Relaxed structures from a DFT study of Pd at the coincidence interface of Cu(111) with Ta-terminated trigonal Ta2N(0001)

They can include metastable forms and reference structures, such as a clean host or a free molecule. Learned potentials proposed many of the starting structures, and made any amorphous part.

A periodic cell (Cu90N18PdTa36), relaxed in r2SCAN with the first 31 atoms held:
145
Lattice="8.849 2.1896 0 -6.3207 6.5687 0 0 0 24.4581" pbc="T T T"
N 0.414 4.614 19.546
N 3.371 5.349 19.546
N 1.256 7.543 19.546
N -0.437 1.718 19.59
N 2.528 2.434 19.555
N 5.494 3.158 19.59
N -2.545 3.871 19.59
N -4.647 6.081 19.555
N -1.689 6.802 19.555
Ta 1.271 1.219 20.847
Ta 4.208 1.929 20.847
Ta -2.966 5.6 20.847
Ta 7.206 2.64 20.903
Ta -0.844 3.46 20.903
Ta 2.095 4.14 20.853
Ta 4.999 4.837 20.903
Ta 0.005 6.324 20.853
Ta 2.941 7.042 20.853
Cu 0.53 4.938 23.033
Cu 3.032 5.288 23.033
Cu -3.376 7.295 23.031
Cu 1.479 7.28 23.033
Cu 0.284 0.52 23.115
Cu 1.645 2.766 23.072
Cu 4.096 3.133 23.115
Cu -1.868 5.094 23.115
Cu -4.493 5.151 23.072
Cu -0.961 7.4 23.072
Cu -0.794 2.678 23.284
Cu 6.504 2.988 23.284
Cu 5.651 5.271 23.284
Cu 3.02 2.109 0.709
Cu 1.796 4.288 0.671
Cu -4.58 6.507 0.719
Cu -2.062 6.489 0.723
Cu 0.44 6.452 0.678
Cu 2.991 6.546 0.688
Cu 0.52 2.06 0.792
Cu 5.474 2.097 0.807
Cu 7.997 2.102 0.753
Cu -0.746 4.26 0.758
Cu -3.294 4.372 0.822
Cu 4.295 4.362 0.763
Cu 6.8 4.306 0.883
Cu -0.73 1.319 2.844
Cu 1.803 1.327 2.823
Cu 4.306 1.308 2.822
Cu 0.542 3.516 2.814
Cu 3.054 3.509 2.795
Cu 5.567 3.503 2.844
Cu -3.271 5.727 2.836
Cu -0.738 5.698 2.798
Cu 1.789 5.696 2.761
Cu 4.305 5.714 2.816
Cu 0.52 7.871 2.799
Cu 3.051 7.9 2.79
Cu -2 3.531 2.857
Cu 0.572 0.537 4.878
Cu -0.686 2.729 4.896
Cu 1.833 2.73 4.9
Cu 4.358 2.713 4.875
Cu 6.893 2.712 4.867
Cu -4.492 4.912 4.863
Cu -1.948 4.922 4.883
Cu 0.578 4.916 4.888
Cu 3.091 4.903 4.87
Cu 5.623 4.901 4.87
Cu -3.22 7.111 4.889
Cu -0.685 7.099 4.869
Cu 1.834 7.092 4.856
Cu 5.681 1.936 6.93
Cu -3.175 4.094 6.887
Cu 4.406 4.103 6.926
Cu 6.944 4.101 6.923
Cu -4.442 6.322 6.906
Cu -1.894 6.319 6.92
Cu 3.125 6.308 6.921
Cu 1.867 8.502 6.921
Cu 0.622 1.934 6.976
Cu 3.152 1.953 6.952
Cu -0.638 4.12 6.969
Cu 1.881 4.132 7.001
Cu 0.606 6.312 6.972
Cu -3.122 5.479 8.857
Cu 4.407 5.506 8.922
Cu 3.162 7.765 8.921
Cu -0.579 1.126 9.036
Cu 2.011 1.159 9.001
Cu 4.509 1.157 8.966
Cu -1.879 3.252 8.966
Cu 5.73 3.326 9.013
Cu 0.656 7.739 9.037
Cu 0.685 3.306 9.085
Cu 3.22 3.368 9.081
Cu -0.646 5.473 9.074
Cu 1.859 5.569 9.085
Cu -4.396 4.793 10.804
Cu 0.954 0.474 11.079
Cu 4.594 2.438 11.141
Cu -1.945 4.341 11.082
Cu 5.45 4.661 11.093
Pd -2.749 6.68 11.089
Cu 2.081 7.184 11.148
Cu -0.518 2.423 11.16
Cu 2.168 2.579 11.194
Cu 7.031 2.616 11.183
Cu 0.617 4.598 11.219
Cu 3.061 4.934 11.163
Cu -0.275 6.798 11.152
Ta -2.138 2.255 13.348
Ta 4.589 6.569 13.274
Ta 2.836 0.831 13.366
Ta 5.838 1.518 13.381
Ta 8.762 2.248 13.374
Ta 0.789 2.977 13.386
Ta 3.737 3.689 13.357
Ta -1.271 5.182 13.355
Ta 1.635 5.869 13.371
N -2.571 3.95 14.636
N -4.68 6.104 14.625
N -1.754 6.862 14.64
N -0.47 1.749 14.677
N 2.484 2.49 14.696
N 5.44 3.223 14.656
N 0.375 4.662 14.686
N 3.342 5.402 14.653
N 1.215 7.579 14.661
Ta 1.218 1.253 15.941
Ta 4.177 1.985 15.938
Ta 7.121 2.716 15.942
Ta -0.889 3.449 15.941
Ta 2.071 4.18 15.944
Ta 5.022 4.913 15.927
Ta -2.994 5.639 15.914
Ta -0.041 6.37 15.937
Ta 2.916 7.099 15.926
Ta 2.94 0.731 18.281
Ta 5.889 1.467 18.294
Ta 8.841 2.195 18.291
Ta 0.829 2.917 18.291
Ta 3.787 3.648 18.29
Ta 6.732 4.38 18.31
Ta -1.281 5.107 18.291
Ta 1.674 5.841 18.281
Ta 4.63 6.567 18.288

A periodic cell (Cu90N18PdTa36), relaxed in r2SCAN with the first 31 atoms held:
145
Lattice="8.849 2.1896 0 -6.3207 6.5687 0 0 0 24.4581" pbc="T T T"
N 0.414 4.614 19.546
N 3.371 5.349 19.546
N 1.256 7.543 19.546
N -0.437 1.718 19.59
N 2.528 2.434 19.555
N 5.494 3.158 19.59
N -2.545 3.871 19.59
N -4.647 6.081 19.555
N -1.689 6.802 19.555
Ta 1.271 1.219 20.847
Ta 4.208 1.929 20.847
Ta -2.966 5.6 20.847
Ta 7.206 2.64 20.903
Ta -0.844 3.46 20.903
Ta 2.095 4.14 20.853
Ta 4.999 4.837 20.903
Ta 0.005 6.324 20.853
Ta 2.941 7.042 20.853
Cu 0.53 4.938 23.033
Cu 3.032 5.288 23.033
Cu -3.376 7.295 23.031
Cu 1.479 7.28 23.033
Cu 0.284 0.52 23.115
Cu 1.645 2.766 23.072
Cu 4.096 3.133 23.115
Cu -1.868 5.094 23.115
Cu -4.493 5.151 23.072
Cu -0.961 7.4 23.072
Cu -0.794 2.678 23.284
Cu 6.504 2.988 23.284
Cu 5.651 5.271 23.284
Cu 2.953 2.184 0.716
Cu 1.731 4.366 0.679
Cu 0.373 6.529 0.679
Cu -4.645 6.583 0.717
Cu -2.128 6.562 0.715
Cu 2.925 6.624 0.679
Cu 0.459 2.141 0.807
Cu 5.402 2.176 0.805
Cu 7.935 2.179 0.758
Cu -0.81 4.331 0.757
Cu -3.36 4.444 0.806
Cu 4.225 4.441 0.757
Cu 6.733 4.38 0.88
Cu 4.189 1.448 2.822
Cu -0.844 1.454 2.845
Cu 1.69 1.459 2.823
Cu 5.452 3.645 2.843
Cu -2.12 3.667 2.845
Cu 0.425 3.656 2.812
Cu 2.939 3.652 2.792
Cu -0.859 5.838 2.793
Cu 1.672 5.84 2.766
Cu -3.391 5.857 2.825
Cu 4.187 5.854 2.811
Cu 0.404 8.013 2.81
Cu 2.935 8.032 2.793
Cu 0.405 0.726 4.872
Cu 2.932 0.732 4.877
Cu -0.862 2.927 4.877
Cu 1.667 2.929 4.871
Cu 4.193 2.924 4.871
Cu 6.731 2.919 4.875
Cu -4.659 5.103 4.876
Cu -2.121 5.112 4.877
Cu 0.405 5.115 4.876
Cu 2.923 5.111 4.877
Cu 5.456 5.108 4.877
Cu -0.854 7.298 4.872
Cu 1.672 7.292 4.875
Cu 0.384 2.202 6.913
Cu 2.939 2.208 6.903
Cu 5.472 2.203 6.917
Cu 7.971 2.191 6.942
Cu -3.393 4.361 6.928
Cu 4.198 4.398 6.946
Cu 6.718 4.383 6.938
Cu -4.674 6.568 6.907
Cu -2.118 6.553 6.909
Cu -0.86 4.365 6.955
Cu 1.663 4.384 6.966
Cu 0.399 6.559 6.963
Cu 2.921 6.572 6.975
Cu 4.232 1.439 8.891
Cu 1.654 1.515 8.886
Cu -3.437 5.819 8.901
Cu -0.868 1.503 8.996
Cu -2.154 3.629 9.035
Cu 2.997 3.682 8.998
Cu 5.471 3.659 9.009
Cu -0.89 5.758 9.023
Cu 0.362 7.989 9.023
Cu 2.859 8.096 9.019
Cu 0.428 3.636 9.062
Cu 1.661 5.836 9.076
Cu 4.185 5.893 9.067
Cu 2.899 0.752 10.762
Cu 4.329 2.708 11.046
Cu 0.503 1.094 11.094
Cu 1.948 3.029 11.092
Cu -2.468 5.057 11.093
Cu -4.885 5.377 11.117
Cu -0.996 7.017 11.108
Pd 6.805 2.917 11.183
Cu -0.918 3.087 11.173
Cu 0.441 5.027 11.191
Cu 5.365 5.058 11.173
Cu 2.996 5.218 11.189
Cu 1.556 7.258 11.183
Ta 2.935 0.73 13.255
Ta 3.756 3.676 13.342
Ta -1.24 5.127 13.35
Ta 5.912 1.466 13.379
Ta -2.112 2.205 13.402
Ta 0.801 2.933 13.361
Ta 1.678 5.832 13.398
Ta 4.627 6.538 13.36
Ta 2.521 8.711 13.359
N 2.518 2.417 14.629
N 5.447 3.17 14.648
N -4.624 6.09 14.637
N -1.715 6.821 14.64
N -0.423 1.69 14.653
N -2.529 3.916 14.661
N 0.412 4.62 14.686
N 3.365 5.354 14.684
N 1.252 7.537 14.685
Ta 1.255 1.218 15.917
Ta 4.2 1.951 15.917
Ta 7.152 2.684 15.932
Ta -0.854 3.408 15.941
Ta 2.099 4.131 15.939
Ta 5.049 4.868 15.939
Ta -2.959 5.606 15.923
Ta -0.013 6.331 15.941
Ta 2.942 7.063 15.938
Ta 5.892 1.459 18.287
Ta 8.845 2.19 18.288
Ta 0.835 2.909 18.287
Ta 3.791 3.64 18.291
Ta 6.737 4.372 18.31
Ta -1.275 5.099 18.291
Ta 1.679 5.834 18.28
Ta 4.634 6.562 18.288
Ta -3.376 7.293 18.28

A slab (Cu91N18PdTa36), relaxed in r2SCAN with the first 31 atoms held:
146
Lattice="8.849 2.1896 0 -6.3207 6.5687 0 0 0 35.14" pbc="T T F"
N -0.431 1.711 12.709
N 2.533 2.427 12.674
N 5.499 3.151 12.709
N -2.539 3.864 12.709
N 0.419 4.607 12.664
N 3.376 5.342 12.664
N -4.642 6.074 12.674
N -1.684 6.795 12.674
N 1.262 7.536 12.664
Ta 1.276 1.212 13.966
Ta 4.213 1.922 13.966
Ta 7.211 2.633 14.022
Ta -0.839 3.453 14.022
Ta 2.1 4.133 13.972
Ta 5.005 4.83 14.022
Ta -2.961 5.592 13.966
Ta 0.01 6.317 13.972
Ta 2.946 7.035 13.972
Cu 0.289 0.513 16.234
Cu 1.651 2.758 16.191
Cu 4.101 3.126 16.234
Cu 0.535 4.931 16.152
Cu -4.488 5.143 16.191
Cu -1.862 5.087 16.234
Cu 3.038 5.28 16.152
Cu -3.371 7.288 16.15
Cu 1.484 7.273 16.152
Cu -0.956 7.393 16.191
Cu -0.789 2.671 16.403
Cu 6.509 2.981 16.403
Cu 5.657 5.264 16.403
Pd -0.419 1.695 4.548
Ta 0.857 2.927 6.445
Ta 6.721 4.377 6.441
Ta 2.532 8.729 6.445
Ta 3.793 3.644 6.521
Ta -1.267 5.108 6.493
Ta 1.688 5.83 6.527
Ta 4.633 6.557 6.522
Ta -3.362 7.287 6.493
Ta -0.428 8.015 6.494
N -0.424 1.694 7.752
N 2.523 2.421 7.781
N 5.485 3.156 7.782
N -2.523 3.878 7.783
N 0.417 4.606 7.784
N 3.374 5.342 7.799
N -4.638 6.077 7.781
N -1.686 6.802 7.778
N 1.263 7.54 7.783
Ta 1.264 1.207 9.039
Ta 4.215 1.934 9.044
Ta 7.163 2.667 9.043
Ta -0.842 3.395 9.043
Ta -2.948 5.588 9.044
Ta -0.003 6.315 9.047
Ta 2.109 4.126 9.052
Ta 5.058 4.857 9.054
Ta 2.949 7.047 9.051
Ta 0.84 2.906 11.401
Ta 3.797 3.634 11.399
Ta 6.741 4.368 11.422
Ta -1.269 5.096 11.399
Ta 1.685 5.828 11.389
Ta 4.64 6.555 11.398
Ta -3.371 7.287 11.391
Ta -0.422 8.023 11.398
Ta 2.531 8.751 11.401
Cu 2.962 2.17 18.296
Cu 7.942 2.167 18.339
Cu -0.801 4.317 18.34
Cu 1.741 4.351 18.255
Cu 4.237 4.427 18.339
Cu -2.119 6.55 18.297
Cu 0.38 6.517 18.255
Cu -4.634 6.569 18.298
Cu 2.936 6.611 18.257
Cu 0.467 2.124 18.389
Cu 5.411 2.165 18.389
Cu -3.347 4.431 18.391
Cu 6.743 4.367 18.468
Cu 1.684 5.821 20.332
Cu -0.831 1.433 20.44
Cu 1.702 1.436 20.412
Cu 4.199 1.43 20.412
Cu -2.105 3.648 20.44
Cu 0.438 3.632 20.392
Cu 2.952 3.629 20.372
Cu 5.463 3.627 20.439
Cu -3.376 5.84 20.413
Cu -0.847 5.819 20.373
Cu 4.204 5.837 20.392
Cu 0.412 7.995 20.391
Cu 2.949 8.016 20.373
Cu 0.42 5.09 22.439
Cu 2.941 5.084 22.438
Cu 1.685 7.268 22.437
Cu 0.425 0.699 22.472
Cu -0.842 2.898 22.476
Cu 1.684 2.896 22.46
Cu 4.202 2.892 22.473
Cu 6.739 2.889 22.475
Cu -4.64 5.085 22.46
Cu -2.109 5.094 22.473
Cu 5.47 5.087 22.476
Cu -3.375 7.275 22.485
Cu -0.847 7.273 22.461
Cu 0.416 2.163 24.531
Cu 2.94 2.167 24.536
Cu 5.47 2.166 24.531
Cu 8.001 2.16 24.524
Cu -3.376 4.357 24.531
Cu -0.846 4.359 24.524
Cu 1.678 4.357 24.515
Cu 4.202 4.357 24.525
Cu 6.736 4.354 24.532
Cu -4.64 6.542 24.536
Cu -2.111 6.548 24.536
Cu 0.417 6.545 24.515
Cu 2.943 6.543 24.515
Cu -0.852 1.425 26.584
Cu 1.676 1.427 26.59
Cu 4.204 1.429 26.59
Cu -2.113 3.619 26.584
Cu 0.413 3.618 26.581
Cu 2.937 3.619 26.584
Cu 5.466 3.62 26.584
Cu -3.378 5.807 26.591
Cu -0.849 5.809 26.583
Cu 1.676 5.808 26.577
Cu 4.203 5.808 26.582
Cu 0.413 7.997 26.582
Cu 2.941 7.994 26.584
Cu 0.411 0.694 28.628
Cu -0.852 2.885 28.624
Cu 1.675 2.885 28.627
Cu 4.204 2.887 28.627
Cu 6.732 2.886 28.624
Cu -4.644 5.074 28.628
Cu -2.114 5.075 28.627
Cu 0.414 5.075 28.623
Cu 2.94 5.075 28.624
Cu 5.469 5.076 28.625
Cu -3.38 7.264 28.632
Cu -0.85 7.265 28.626
Cu 1.677 7.264 28.623

A slab (Cu91N18PdTa36), relaxed in r2SCAN with the first 31 atoms held:
146
Lattice="8.849 2.1896 0 -6.3207 6.5687 0 0 0 35.14" pbc="T T F"
N -0.431 1.711 12.709
N 2.533 2.427 12.674
N 5.499 3.151 12.709
N -2.539 3.864 12.709
N 0.419 4.607 12.664
N 3.376 5.342 12.664
N -4.642 6.074 12.674
N -1.684 6.795 12.674
N 1.262 7.536 12.664
Ta 1.276 1.212 13.966
Ta 4.213 1.922 13.966
Ta 7.211 2.633 14.022
Ta -0.839 3.453 14.022
Ta 2.1 4.133 13.972
Ta 5.005 4.83 14.022
Ta -2.961 5.592 13.966
Ta 0.01 6.317 13.972
Ta 2.946 7.035 13.972
Cu 0.289 0.513 16.234
Cu 1.651 2.758 16.191
Cu 4.101 3.126 16.234
Cu 0.535 4.931 16.152
Cu -4.488 5.143 16.191
Cu -1.862 5.087 16.234
Cu 3.038 5.28 16.152
Cu -3.371 7.288 16.15
Cu 1.484 7.273 16.152
Cu -0.956 7.393 16.191
Cu -0.789 2.671 16.403
Cu 6.509 2.981 16.403
Cu 5.657 5.264 16.403
Pd 7.164 2.663 4.601
Ta -2.123 2.242 6.454
Ta 0.85 2.92 6.504
Ta 3.781 3.645 6.504
Ta -1.264 5.099 6.51
Ta 1.688 5.818 6.509
Ta -6.261 6.545 6.458
Ta 4.634 6.559 6.511
Ta -3.372 7.291 6.51
Ta -0.469 7.977 6.458
N -0.428 1.69 7.739
N 5.484 3.153 7.739
N 1.261 7.541 7.739
N 2.527 2.427 7.788
N -2.533 3.901 7.803
N 0.423 4.609 7.789
N 3.371 5.34 7.789
N -4.616 6.066 7.803
N -1.701 6.788 7.803
Ta 1.259 1.208 9.041
Ta 4.218 1.94 9.042
Ta 7.162 2.666 8.999
Ta -0.842 3.39 9.045
Ta 5.059 4.851 9.045
Ta 0.003 6.319 9.044
Ta 2.944 7.049 9.044
Ta 2.108 4.127 9.051
Ta -2.95 5.586 9.057
Ta 0.84 2.906 11.399
Ta 3.796 3.634 11.4
Ta 6.743 4.366 11.414
Ta -1.267 5.095 11.405
Ta 1.686 5.826 11.39
Ta 4.638 6.553 11.404
Ta -3.372 7.291 11.396
Ta -0.421 8.023 11.393
Ta 2.529 8.753 11.394
Cu 2.962 2.171 18.296
Cu 7.943 2.167 18.339
Cu -0.801 4.318 18.339
Cu 1.741 4.352 18.256
Cu 4.237 4.428 18.339
Cu 0.381 6.518 18.255
Cu -4.634 6.57 18.297
Cu -2.119 6.551 18.297
Cu 2.936 6.612 18.257
Cu 0.467 2.126 18.389
Cu 5.411 2.166 18.389
Cu -3.347 4.431 18.39
Cu 6.743 4.368 18.468
Cu 1.685 5.823 20.332
Cu -0.831 1.435 20.44
Cu 1.703 1.438 20.412
Cu 4.199 1.432 20.412
Cu -2.105 3.65 20.44
Cu 0.438 3.634 20.392
Cu 2.953 3.631 20.372
Cu 5.463 3.629 20.439
Cu -3.375 5.842 20.413
Cu -0.847 5.821 20.373
Cu 4.204 5.839 20.392
Cu 0.413 7.997 20.391
Cu 2.949 8.018 20.373
Cu 0.42 5.093 22.439
Cu 2.941 5.086 22.438
Cu 1.685 7.271 22.438
Cu 0.425 0.701 22.472
Cu -0.841 2.9 22.476
Cu 1.684 2.898 22.46
Cu 4.202 2.895 22.473
Cu 6.74 2.891 22.475
Cu -4.639 5.088 22.46
Cu -2.109 5.097 22.473
Cu 5.471 5.089 22.476
Cu -3.374 7.277 22.485
Cu -0.847 7.276 22.46
Cu 0.417 2.166 24.531
Cu 2.941 2.17 24.536
Cu 5.47 2.169 24.531
Cu 8.002 2.162 24.525
Cu -3.376 4.359 24.531
Cu -0.845 4.361 24.523
Cu 1.678 4.36 24.515
Cu 4.203 4.359 24.524
Cu 6.736 4.357 24.532
Cu -4.64 6.544 24.536
Cu 0.417 6.548 24.515
Cu 2.944 6.546 24.515
Cu -2.11 6.55 24.536
Cu -0.851 1.428 26.584
Cu 1.677 1.43 26.59
Cu 4.205 1.433 26.59
Cu -2.113 3.622 26.584
Cu 0.414 3.621 26.581
Cu 2.938 3.622 26.584
Cu 5.466 3.623 26.584
Cu -3.378 5.81 26.591
Cu -0.848 5.812 26.583
Cu 1.677 5.811 26.577
Cu 4.204 5.811 26.582
Cu 0.413 8 26.581
Cu 2.942 7.997 26.584
Cu 0.412 0.698 28.627
Cu -0.851 2.888 28.624
Cu 1.676 2.889 28.626
Cu 4.205 2.89 28.627
Cu 6.733 2.889 28.623
Cu -4.643 5.077 28.627
Cu -2.113 5.079 28.627
Cu 0.414 5.078 28.623
Cu 2.941 5.079 28.624
Cu 5.47 5.079 28.624
Cu -3.379 7.268 28.631
Cu -0.85 7.268 28.625
Cu 1.677 7.267 28.623

A slab (Cu90N18PdTa36), relaxed in r2SCAN with the first 31 atoms held:
145
Lattice="8.849 2.1896 0 -6.3207 6.5687 0 0 0 35.14" pbc="T T F"
N -0.431 1.711 12.709
N 2.533 2.427 12.674
N 5.499 3.151 12.709
N -2.539 3.864 12.709
N 0.419 4.607 12.664
N 3.376 5.342 12.664
N -4.642 6.074 12.674
N -1.684 6.795 12.674
N 1.262 7.536 12.664
Ta 1.276 1.212 13.966
Ta 4.213 1.922 13.966
Ta 7.211 2.633 14.022
Ta -0.839 3.453 14.022
Ta 2.1 4.133 13.972
Ta 5.005 4.83 14.022
Ta -2.961 5.592 13.966
Ta 0.01 6.317 13.972
Ta 2.946 7.035 13.972
Cu 0.289 0.513 16.234
Cu 1.651 2.758 16.191
Cu 4.101 3.126 16.234
Cu 0.535 4.931 16.152
Cu -4.488 5.143 16.191
Cu -1.862 5.087 16.234
Cu 3.038 5.28 16.152
Cu -3.371 7.288 16.15
Cu 1.484 7.273 16.152
Cu -0.956 7.393 16.191
Cu -0.789 2.671 16.403
Cu 6.509 2.981 16.403
Cu 5.657 5.264 16.403
Ta 0.84 2.911 6.502
Ta 3.793 3.641 6.502
Ta 6.741 4.37 6.498
Ta -1.265 5.098 6.502
Ta 1.685 5.83 6.507
Ta 4.635 6.559 6.503
Ta -3.372 7.29 6.502
Ta -0.421 8.021 6.502
Ta 2.526 8.751 6.501
N -0.424 1.693 7.778
N 2.528 2.422 7.778
N 5.479 3.154 7.779
N -2.527 3.88 7.779
N 0.419 4.61 7.78
N 3.374 5.341 7.78
N -4.636 6.072 7.778
N -1.686 6.801 7.778
N 1.263 7.534 7.779
Ta 1.264 1.206 9.038
Ta 4.214 1.935 9.039
Ta 7.162 2.665 9.043
Ta -0.843 3.394 9.043
Ta 2.108 4.125 9.041
Ta 5.057 4.856 9.043
Ta -2.95 5.585 9.039
Ta -0.001 6.313 9.041
Ta 2.949 7.046 9.041
Ta 0.839 2.905 11.396
Ta 3.797 3.634 11.397
Ta 6.743 4.368 11.417
Ta -1.269 5.096 11.397
Ta 1.686 5.828 11.387
Ta 4.641 6.555 11.396
Ta -3.371 7.287 11.388
Ta -0.422 8.023 11.396
Ta 2.53 8.753 11.396
Cu 2.962 2.17 18.295
Cu 7.943 2.167 18.338
Cu -0.801 4.316 18.339
Cu 1.741 4.351 18.254
Cu 4.237 4.426 18.338
Cu -2.118 6.55 18.296
Cu 0.381 6.516 18.254
Cu -4.634 6.569 18.297
Cu 2.936 6.611 18.256
Cu 0.467 2.124 18.388
Cu 5.411 2.164 18.388
Cu -3.347 4.431 18.39
Cu 6.743 4.367 18.466
Cu 1.684 5.821 20.331
Cu -0.832 1.434 20.438
Cu 1.702 1.436 20.41
Cu 4.198 1.43 20.41
Cu -2.106 3.647 20.439
Cu 0.437 3.632 20.389
Cu 2.952 3.63 20.371
Cu 5.463 3.627 20.438
Cu -3.376 5.84 20.411
Cu -0.847 5.819 20.372
Cu 4.203 5.837 20.389
Cu 0.412 7.996 20.388
Cu 2.948 8.015 20.372
Cu 0.421 5.09 22.437
Cu 2.941 5.086 22.437
Cu 1.684 7.269 22.436
Cu 0.424 0.7 22.468
Cu -0.841 2.9 22.475
Cu 1.683 2.897 22.457
Cu 4.202 2.894 22.469
Cu 6.739 2.889 22.474
Cu -4.64 5.086 22.456
Cu -2.109 5.096 22.47
Cu 5.469 5.088 22.474
Cu -3.375 7.276 22.482
Cu -0.847 7.274 22.457
Cu 0.418 2.163 24.528
Cu 2.939 2.167 24.532
Cu 5.467 2.165 24.529
Cu 8.002 2.159 24.521
Cu -3.377 4.359 24.528
Cu -0.845 4.361 24.52
Cu 1.679 4.356 24.512
Cu 4.2 4.356 24.521
Cu 6.735 4.355 24.525
Cu -4.641 6.542 24.532
Cu -2.111 6.548 24.532
Cu 0.415 6.544 24.512
Cu 2.942 6.545 24.512
Cu -0.853 1.425 26.574
Cu 1.67 1.431 26.588
Cu 4.211 1.434 26.588
Cu -2.111 3.62 26.574
Cu 0.412 3.622 26.575
Cu 2.936 3.616 26.585
Cu 5.466 3.622 26.575
Cu -3.377 5.801 26.587
Cu -0.852 5.813 26.584
Cu 1.677 5.809 26.572
Cu 4.202 5.806 26.576
Cu 0.417 7.997 26.576
Cu 2.946 7.996 26.585
Cu 0.373 0.696 28.635
Cu -0.852 2.883 28.617
Cu 1.652 2.921 28.636
Cu 4.224 2.924 28.636
Cu 6.73 2.891 28.617
Cu -4.661 5.039 28.635
Cu -2.092 5.043 28.634
Cu 0.414 5.083 28.62
Cu 2.935 5.074 28.62
Cu 5.474 5.079 28.617
Cu -0.809 7.271 28.635
Cu 1.683 7.263 28.62
Pd -3.38 7.266 28.728

A slab (Cu90N18PdTa36), relaxed in r2SCAN with the first 31 atoms held:
145
Lattice="8.849 2.1896 0 -6.3207 6.5687 0 0 0 35.14" pbc="T T F"
N -0.431 1.711 12.709
N 2.533 2.427 12.674
N 5.499 3.151 12.709
N -2.539 3.864 12.709
N 0.419 4.607 12.664
N 3.376 5.342 12.664
N -4.642 6.074 12.674
N -1.684 6.795 12.674
N 1.262 7.536 12.664
Ta 1.276 1.212 13.966
Ta 4.213 1.922 13.966
Ta 7.211 2.633 14.022
Ta -0.839 3.453 14.022
Ta 2.1 4.133 13.972
Ta 5.005 4.83 14.022
Ta -2.961 5.592 13.966
Ta 0.01 6.317 13.972
Ta 2.946 7.035 13.972
Cu 0.289 0.513 16.234
Cu 1.651 2.758 16.191
Cu 4.101 3.126 16.234
Cu 0.535 4.931 16.152
Cu -4.488 5.143 16.191
Cu -1.862 5.087 16.234
Cu 3.038 5.28 16.152
Cu -3.371 7.288 16.15
Cu 1.484 7.273 16.152
Cu -0.956 7.393 16.191
Cu -0.789 2.671 16.403
Cu 6.509 2.981 16.403
Cu 5.657 5.264 16.403
Ta 0.84 2.911 6.502
Ta 3.793 3.641 6.501
Ta 6.741 4.371 6.498
Ta -1.265 5.099 6.502
Ta 1.684 5.831 6.507
Ta 4.635 6.559 6.502
Ta -3.372 7.29 6.501
Ta -0.422 8.022 6.502
Ta 2.526 8.751 6.501
N -0.425 1.694 7.778
N 2.528 2.423 7.777
N 5.479 3.155 7.779
N -2.528 3.88 7.779
N 0.419 4.61 7.779
N 3.374 5.342 7.779
N -4.636 6.073 7.777
N -1.687 6.802 7.777
N 1.263 7.535 7.779
Ta 1.264 1.207 9.038
Ta 4.214 1.936 9.039
Ta 7.162 2.666 9.043
Ta -0.843 3.395 9.042
Ta 2.108 4.126 9.041
Ta 5.057 4.856 9.043
Ta -2.951 5.585 9.038
Ta -0.001 6.314 9.041
Ta 2.949 7.046 9.041
Ta 0.839 2.905 11.396
Ta 3.797 3.634 11.397
Ta 6.742 4.368 11.417
Ta -1.269 5.096 11.397
Ta 1.685 5.828 11.387
Ta 4.641 6.555 11.396
Ta -3.371 7.287 11.388
Ta -0.422 8.023 11.396
Ta 2.53 8.753 11.396
Cu 2.961 2.169 18.295
Cu 7.943 2.167 18.339
Cu -0.802 4.316 18.339
Cu 1.741 4.351 18.253
Cu 4.238 4.427 18.339
Cu 0.381 6.517 18.253
Cu -4.633 6.568 18.296
Cu -2.119 6.551 18.296
Cu 2.936 6.611 18.255
Cu 0.466 2.124 18.388
Cu 5.411 2.166 18.388
Cu -3.346 4.431 18.39
Cu 6.743 4.367 18.469
Cu 1.684 5.821 20.327
Cu -0.832 1.434 20.442
Cu 1.701 1.434 20.41
Cu 4.197 1.433 20.41
Cu -2.106 3.648 20.442
Cu 0.437 3.632 20.389
Cu 2.951 3.629 20.369
Cu 5.463 3.628 20.442
Cu -3.373 5.841 20.411
Cu -0.848 5.821 20.369
Cu 4.205 5.837 20.389
Cu 0.412 7.998 20.389
Cu 2.95 8.016 20.37
Cu 0.418 5.093 22.431
Cu 2.942 5.085 22.43
Cu 1.686 7.272 22.43
Cu 0.423 0.697 22.473
Cu -0.842 2.901 22.481
Cu 1.681 2.892 22.453
Cu 4.2 2.898 22.474
Cu 6.74 2.892 22.48
Cu -4.633 5.088 22.453
Cu -2.105 5.097 22.474
Cu 5.471 5.089 22.481
Cu -3.375 7.277 22.481
Cu -0.851 7.281 22.454
Cu 0.413 2.157 24.533
Cu 2.94 2.166 24.534
Cu 5.465 2.176 24.534
Cu 7.999 2.157 24.53
Cu 1.677 4.337 24.486
Cu -3.367 4.359 24.533
Cu -0.84 4.361 24.53
Cu 4.2 4.363 24.531
Cu 6.736 4.357 24.54
Cu -4.638 6.544 24.534
Cu -2.113 6.551 24.534
Cu 0.399 6.558 24.487
Cu 2.961 6.554 24.487
Cu -0.855 1.427 26.596
Cu 1.679 1.428 26.596
Cu 4.205 1.429 26.596
Cu -2.11 3.618 26.597
Cu 0.394 3.585 26.595
Cu 2.96 3.588 26.596
Cu 5.469 3.625 26.597
Cu -3.379 5.811 26.597
Cu -0.887 5.808 26.597
Pd 1.677 5.808 26.603
Cu 4.244 5.811 26.596
Cu 0.394 8.032 26.595
Cu 2.96 8.03 26.596
Cu 0.416 0.708 28.648
Cu -0.854 2.885 28.65
Cu 1.68 2.889 28.641
Cu 4.213 2.881 28.648
Cu 6.734 2.893 28.65
Cu -4.645 5.078 28.643
Cu -2.123 5.075 28.649
Cu -3.378 7.267 28.638
Cu -0.849 7.264 28.641
Cu 0.385 5.059 28.688
Cu 2.972 5.06 28.688
Cu 5.474 5.076 28.651
Cu 1.679 7.301 28.688
